Relaxed point defects in Na3LiHf2S6 (C2/m)

Each is one defect in a periodic cell, named by the atoms that it adds and removes. Nearby atoms may have rearranged, and its site needn't be the most stable one. Unless it was free, the lattice is the bulk crystal's, which may come from another functional.

V in place of one Hf atom (Hf7Li4Na12S24V, charge +1), loosely relaxed in HSE06:
48
Lattice="-5.3911 -5.6995 6.3869 -5.3911 5.6995 6.3869 -7.8339 -5.6995 -6.4094" pbc="T T T"
Na -8.876 -3.907 -3.189
S -7.413 -5.679 -1.509
S -11.121 -3.627 -1.465
S -4.514 -3.624 -1.455
S -7.84 -2.016 -1.446
S -11.275 -7.764 -1.349
Na -9.953 -5.694 -0.032
Hf -6.607 -3.725 -0.025
Hf -9.95 -1.928 0.002
Hf -3.297 -1.943 -0.014
V -13.211 -7.722 0.102
S -12.074 -9.183 1.332
S -8.715 -7.744 1.409
S -12.504 -5.81 1.386
S -8.701 -3.632 1.415
S -12.032 -2.092 1.42
S -5.395 -2.016 1.409
S -9.193 0.038 1.491
S -2.476 0.026 1.477
Li -7.786 -5.893 2.942
Na -10.965 -7.442 3.205
Li -14.248 -5.735 3.231
Na -10.953 -3.928 3.166
Na -4.369 -3.883 3.185
Na -14.288 -1.759 3.164
Na -7.626 -1.751 3.175
Li -4.366 0.006 3.182
Na -7.65 1.748 3.181
Li -10.843 -0.268 3.372
S -16.15 -5.673 4.884
S -9.421 -5.661 4.851
S -13.216 -3.621 4.921
S -9.901 -2.041 4.942
S -6.606 3.62 4.925
S -6.118 -0.099 4.968
S -6.523 -3.436 5.078
Hf -15.264 -3.762 6.307
Hf -5.402 1.899 6.338
Na -12.003 -5.67 6.383
Na -5.401 -5.7 6.371
Hf -8.705 -3.79 6.376
Hf -11.99 -1.874 6.38
Na -8.651 0.018 6.351
S -7.349 -2.037 7.734
S -10.76 -3.603 7.812
S -7.484 2.072 7.811
S -11.189 0.023 7.859
Na -9.733 -1.749 9.585

V in place of one Hf atom (Hf7Li4Na12S24V, atomic moments summing to 1 μB), loosely relaxed in HSE06:
48
Lattice="-5.3911 -5.6995 6.3869 -5.3911 5.6995 6.3869 -7.8339 -5.6995 -6.4094" pbc="T T T"
Na -8.851 -3.881 -3.234
S -7.415 -5.669 -1.508
S -11.123 -3.628 -1.457
S -11.216 -7.725 -1.4
S -4.514 -3.619 -1.439
S -7.83 -2.024 -1.439
V -13.188 -7.67 -0.063
Na -13.219 -11.38 -0.017
Na -9.937 -5.686 -0.009
Hf -6.605 -3.731 -0.007
Hf -9.94 -1.923 -0.01
Hf -3.296 -1.904 -0.029
S -12.068 -9.202 1.328
S -8.709 -7.739 1.434
S -12.457 -5.775 1.398
S -8.707 -3.615 1.413
S -12.023 -2.068 1.42
S -5.397 -2.017 1.414
S -9.166 0.03 1.492
S -2.493 0.023 1.491
Li -14.332 -5.864 3.045
Li -7.72 -6.016 3.072
Na -10.982 -7.464 3.183
Na -10.974 -3.945 3.173
Na -4.356 -3.886 3.186
Na -14.287 -1.764 3.174
Na -7.633 -1.762 3.183
Na -7.644 1.753 3.196
Li -10.895 -0.276 3.297
Li -4.317 -0.043 3.264
S -16.116 -5.672 4.87
S -9.433 -5.644 4.876
S -13.228 -3.597 4.948
S -9.908 -2.043 4.937
S -6.165 -0.049 4.933
S -6.594 3.643 4.936
S -6.527 -3.484 5.051
Na -11.997 -5.663 6.363
Hf -15.322 -3.757 6.36
Hf -8.677 -3.72 6.442
Hf -12.011 -1.888 6.368
Na -8.671 0.013 6.373
Hf -5.393 1.874 6.38
S -10.786 -3.604 7.81
S -7.412 -2.016 7.774
S -7.488 2.084 7.809
S -11.203 0.024 7.873
Na -9.714 -1.761 9.573

V in place of one Hf atom (Hf7Li4Na12S24V, charge -1, atomic moments summing to 1.8 μB), relaxed in HSE06:
48
Lattice="-5.3911 -5.6995 6.3869 -5.3911 5.6995 6.3869 -7.8339 -5.6995 -6.4094" pbc="T T T"
Na -8.859 -3.891 -3.244
S -7.414 -5.688 -1.512
S -11.118 -3.636 -1.455
S -11.179 -7.735 -1.414
S -4.512 -3.634 -1.442
S -7.824 -2.049 -1.438
V -13.198 -7.61 -0.022
Na -9.928 -5.701 -0.014
Hf -6.607 -3.77 -0.015
Hf -9.935 -1.909 -0.007
Hf -3.303 -1.904 -0.024
S -12.033 -9.329 1.388
S -12.428 -5.734 1.435
S -8.709 -3.634 1.411
S -12.024 -2.053 1.404
S -5.406 -2.045 1.41
S -9.109 0.007 1.473
S -2.516 0.005 1.499
Li -14.315 -5.825 3.065
Li -11.007 -0.012 3.102
Na -10.977 -7.483 3.161
Na -10.984 -3.925 3.173
Na -4.359 -3.889 3.21
Na -14.288 -1.786 3.183
Na -7.636 -1.789 3.207
Na -7.629 1.771 3.188
Li -7.615 -5.705 3.25
Li -4.315 -0.055 3.286
S -16.1 -5.689 4.866
S -9.499 -5.679 4.887
S -9.913 -2.048 4.94
S -6.198 -0.025 4.908
S -13.224 -3.625 4.951
S -6.57 -3.611 4.987
S -6.595 3.653 4.951
Na -12 -5.678 6.369
Na -5.392 -5.679 6.386
Hf -15.364 -3.731 6.383
Hf -8.62 -3.716 6.383
Hf -12.007 -1.944 6.374
Na -8.68 -0.001 6.368
Hf -5.392 1.852 6.371
S -10.779 -3.626 7.797
S -14.096 -2.047 7.815
S -7.437 -2.024 7.791
S -7.489 2.067 7.804
S -11.202 0.008 7.872
Na -9.714 -1.778 9.56

V in place of one Hf atom (Hf7Li4Na12S24V, charge -2, atomic moments summing to 2.6 μB), relaxed in HSE06:
48
Lattice="-5.3911 -5.6995 6.3869 -5.3911 5.6995 6.3869 -7.8339 -5.6995 -6.4094" pbc="T T T"
Na -8.862 -3.887 -3.257
S -11.099 -7.721 -1.471
S -7.396 -5.698 -1.527
S -7.814 -2.067 -1.457
S -11.126 -3.644 -1.445
S -4.517 -3.628 -1.428
V -13.221 -7.603 -0.024
Na -9.933 -5.71 0.001
Hf -6.619 -3.784 -0.015
Hf -9.91 -1.898 -0.011
Hf -3.304 -1.896 -0.019
S -11.993 -9.408 1.431
S -8.711 -3.629 1.407
S -5.406 -2.071 1.418
S -12.013 -2.025 1.382
S -9.072 0.004 1.447
S -12.376 -5.67 1.494
S -2.534 0.003 1.526
Li -11.15 0.122 2.842
Li -14.368 -5.859 2.931
Na -10.973 -7.483 3.134
Na -10.976 -3.906 3.171
Na -4.357 -3.881 3.236
Na -14.271 -1.806 3.183
Na -7.634 -1.784 3.218
Na -7.634 1.794 3.193
Li -4.232 -0.116 3.443
Li -7.463 -5.578 3.514
S -16.08 -5.706 4.833
S -9.54 -5.696 4.912
S -6.623 -3.704 4.933
S -9.899 -2.063 4.947
S -6.237 0.026 4.866
S -13.199 -3.631 4.953
S -6.595 3.678 4.971
Hf -15.391 -3.71 6.346
Na -12.007 -5.694 6.37
Na -5.394 -5.67 6.383
Hf -8.622 -3.705 6.4
Hf -11.995 -1.957 6.373
Na -8.682 -0.008 6.361
Hf -5.396 1.8 6.386
S -10.809 -3.636 7.799
S -14.099 -2.067 7.794
S -7.511 -2.024 7.833
S -7.496 2.056 7.806
S -11.218 0.012 7.883
Na -9.739 -1.803 9.557

V in place of one Hf atom (Hf7Li4Na12S24V, charge -3), loosely relaxed in HSE06:
48
Lattice="-5.3911 -5.6995 6.3869 -5.3911 5.6995 6.3869 -7.8339 -5.6995 -6.4094" pbc="T T T"
Na -8.852 -3.854 -3.261
S -7.367 -5.692 -1.535
S -11.106 -7.669 -1.44
S -11.107 -3.708 -1.434
S -4.487 -3.628 -1.424
S -7.82 -2.077 -1.427
Na -13.209 -11.387 -0.016
V -13.217 -7.311 -0.021
Na -9.883 -5.712 0.034
Hf -13.207 -4.123 -0.014
Hf -6.59 -3.772 -0.005
Hf -9.954 -1.898 0.025
Hf -3.247 -1.898 -0.036
Na -6.596 0.004 -0.007
S -12.009 -9.372 1.411
S -8.702 -3.627 1.408
S -5.38 -2.071 1.413
S -12.012 -2.046 1.395
S -9.07 -0.002 1.452
S -2.5 -0.001 1.542
S -12.3 -5.727 1.598
Li -11.162 0.027 2.787
Li -14.414 -5.757 2.86
Na -10.959 -7.516 3.177
Na -10.964 -3.908 3.181
Na -4.339 -3.851 3.239
Na -14.258 -1.826 3.177
Na -7.626 -1.814 3.201
Na -7.62 1.796 3.191
Li -4.156 -0.047 3.536
Li -7.416 -5.646 3.595
S -16.086 -5.695 4.833
S -6.285 -0.019 4.774
S -9.509 -5.692 4.921
S -6.569 -3.665 4.969
S -13.2 -3.634 4.964
S -9.881 -2.074 4.958
S -6.576 3.656 4.982
Na -8.703 -0.007 6.342
Hf -15.417 -3.704 6.368
Hf -8.553 -3.703 6.395
Hf -11.996 -1.961 6.378
S -10.772 -3.625 7.793
S -14.099 -2.076 7.806
S -7.483 -1.964 7.818
S -7.474 1.998 7.809
S -11.218 -0.005 7.907
Na -9.719 -1.825 9.593
